Relaxed structures from a DFT study of an NbOI2-type monolayer of NbOCl2; at +2% strain along the metal-oxygen chain axis with the other axis held

They can include metastable forms, forms that only their symmetry keeps from distorting, and reference structures, such as a clean host or a free molecule. Many lattices were held, and may come from another functional.

A free-standing sheet (4 Cl, 2 Nb and 2 O atoms), relaxed in r2SCAN+rVV10:
8
Lattice="3.9429 0 0 0 6.6802 0 0 0 18" pbc="T T F"
Cl 0.05 0 7.048
Cl 0.05 3.34 7.318
Nb 0.05 1.464 9
O 2.022 1.503 9
Nb 0.05 5.216 9
O 2.022 5.177 9
Cl 0.05 3.34 10.682
Cl 0.05 0 10.952

A free-standing sheet (4 Cl, 2 Nb and 2 O atoms), relaxed in r2SCAN+rVV10:
8
Lattice="3.9429 0 0 0 6.6802 0 0 0 18" pbc="T T F"
Cl 0.008 0 7.087
Cl 3.912 3.34 7.36
Nb 0.202 1.465 9.033
O 1.992 1.51 9.033
Nb 0.202 5.216 9.033
O 1.992 5.17 9.033
Cl 3.912 3.34 10.706
Cl 0.008 0 10.979

A free-standing sheet (4 Cl, 2 Nb and 2 O atoms), relaxed in r2SCAN+rVV10:
8
Lattice="3.9429 0 0 0 6.6802 0 0 0 18" pbc="T T F"
Cl 0.05 0 7.046
Cl 0.05 3.34 7.333
O 2.02 1.479 9
Nb 3.816 1.457 9
Nb 0.227 5.223 9
O 2.024 5.201 9
Cl 0.05 3.34 10.667
Cl 0.05 0 10.954

A free-standing sheet (4 Cl, 2 Nb and 2 O atoms), relaxed in r2SCAN+rVV10 while held at one point of the path of reversal:
8
Lattice="3.9429 0 0 0 6.6802 0 0 0 18" pbc="T T F"
Cl 0.05 0 7.079
Cl 0.05 3.34 7.366
O 2.019 1.479 9.033
Nb 3.816 1.457 9.033
Nb 0.227 5.223 9.033
O 2.024 5.201 9.033
Cl 0.05 3.34 10.699
Cl 0.05 0 10.987

A free-standing sheet (4 Cl, 2 Nb and 2 O atoms), relaxed in r2SCAN:
8
Lattice="3.9584 0 0 0 6.7124 0 0 0 18" pbc="T T F"
Cl 0.05 0 7.05
Cl 0.05 3.356 7.324
Nb 0.05 1.469 9
O 2.03 1.506 9
Nb 0.05 5.243 9
O 2.03 5.206 9
Cl 0.05 3.356 10.676
Cl 0.05 0 10.95

A free-standing sheet (4 Cl, 2 Nb and 2 O atoms), relaxed in r2SCAN:
8
Lattice="3.9584 0 0 0 6.7124 0 0 0 18" pbc="T T F"
Cl 0.008 0 7.088
Cl 3.927 3.356 7.366
Nb 0.209 1.469 9.033
O 1.995 1.513 9.033
Nb 0.209 5.243 9.033
O 1.995 5.199 9.033
Cl 3.927 3.356 10.7
Cl 0.008 0 10.977

A free-standing sheet (4 Cl, 2 Nb and 2 O atoms), relaxed in r2SCAN:
8
Lattice="3.9584 0 0 0 6.7124 0 0 0 18" pbc="T T F"
Cl 0.05 0 7.048
Cl 0.05 3.356 7.34
O 2.034 1.481 9
Nb 3.825 1.462 9
O 2.025 5.232 9
Nb 0.235 5.251 9
Cl 0.05 3.356 10.66
Cl 0.05 0 10.952

A free-standing sheet (4 Cl, 2 Nb and 2 O atoms), relaxed in r2SCAN while held at one point of the path of reversal:
8
Lattice="3.9584 0 0 0 6.7124 0 0 0 18" pbc="T T F"
Cl 0.051 0 7.08
Cl 0.05 3.357 7.373
O 2.034 1.48 9.033
Nb 3.825 1.462 9.033
O 2.025 5.232 9.033
Nb 0.235 5.251 9.033
Cl 0.05 3.356 10.693
Cl 0.05 0 10.985

A free-standing sheet (4 Cl, 2 Nb and 2 O atoms), relaxed in PBEsol:
8
Lattice="3.9457 0 0 0 6.6504 0 0 0 18" pbc="T T F"
Cl 0.05 0 7.068
Cl 0.05 3.325 7.33
Nb 0.05 1.464 9
O 2.023 1.501 9
O 2.023 5.15 9
Nb 0.05 5.186 9
Cl 0.05 3.325 10.67
Cl 0.05 0 10.932

A free-standing sheet (4 Cl, 2 Nb and 2 O atoms), relaxed in PBEsol:
8
Lattice="3.9457 0 0 0 6.6504 0 0 0 18" pbc="T T F"
Cl 0.008 0 7.107
Cl 3.911 3.325 7.374
Nb 0.203 1.465 9.033
O 1.997 1.508 9.033
O 1.997 5.142 9.033
Nb 0.203 5.186 9.033
Cl 3.911 3.325 10.692
Cl 0.008 0 10.959

A free-standing sheet (4 Cl, 2 Nb and 2 O atoms), relaxed in PBEsol:
8
Lattice="3.9457 0 0 0 6.6504 0 0 0 18" pbc="T T F"
Cl 0.05 0 7.066
Cl 0.05 3.325 7.348
O 2.016 1.475 9
Nb 3.816 1.456 9
Nb 0.23 5.194 9
O 2.03 5.175 9
Cl 0.05 3.325 10.652
Cl 0.05 0 10.934

A free-standing sheet (4 Cl, 2 Nb and 2 O atoms), relaxed in PBEsol while held at one point of the path of reversal:
8
Lattice="3.9457 0 0 0 6.6504 0 0 0 18" pbc="T T F"
Cl 0.05 0 7.099
Cl 0.05 3.325 7.381
O 2.016 1.475 9.033
Nb 3.816 1.456 9.033
Nb 0.23 5.194 9.033
O 2.03 5.175 9.033
Cl 0.05 3.325 10.685
Cl 0.05 0 10.967

A free-standing sheet (4 Cl, 2 Nb and 2 O atoms), relaxed in LDA:
8
Lattice="3.8975 0 0 0 6.5904 0 0 0 18" pbc="T T F"
Cl 0.05 0 7.077
Cl 0.05 3.295 7.334
Nb 0.05 1.454 9
O 1.998 1.495 9
Nb 0.05 5.136 9
O 1.998 5.096 9
Cl 0.05 3.295 10.666
Cl 0.05 0 10.923

A free-standing sheet (4 Cl, 2 Nb and 2 O atoms), relaxed in LDA:
8
Lattice="3.8975 0 0 0 6.5904 0 0 0 18" pbc="T T F"
Cl 0.01 0 7.116
Cl 3.87 3.295 7.376
Nb 0.177 1.455 9.033
O 1.987 1.499 9.033
Nb 0.177 5.135 9.033
O 1.987 5.091 9.032
Cl 3.87 3.295 10.689
Cl 0.01 0 10.95

A free-standing sheet (4 Cl, 2 Nb and 2 O atoms), relaxed in LDA:
8
Lattice="3.8975 0 0 0 6.5904 0 0 0 18" pbc="T T F"
Cl 0.05 0 7.076
Cl 0.05 3.295 7.349
Nb 3.794 1.448 9
O 1.977 1.473 9
Nb 0.203 5.142 9
O 2.019 5.117 9
Cl 0.05 3.295 10.651
Cl 0.05 0 10.924

A free-standing sheet (4 Cl, 2 Nb and 2 O atoms), relaxed in LDA while held at one point of the path of reversal:
8
Lattice="3.8975 0 0 0 6.5904 0 0 0 18" pbc="T T F"
Cl 0.05 0 7.109
Cl 0.05 3.295 7.382
Nb 3.794 1.448 9.033
O 1.977 1.473 9.032
Nb 0.203 5.142 9.033
O 2.02 5.118 9.033
Cl 0.049 3.295 10.684
Cl 0.05 0.001 10.957
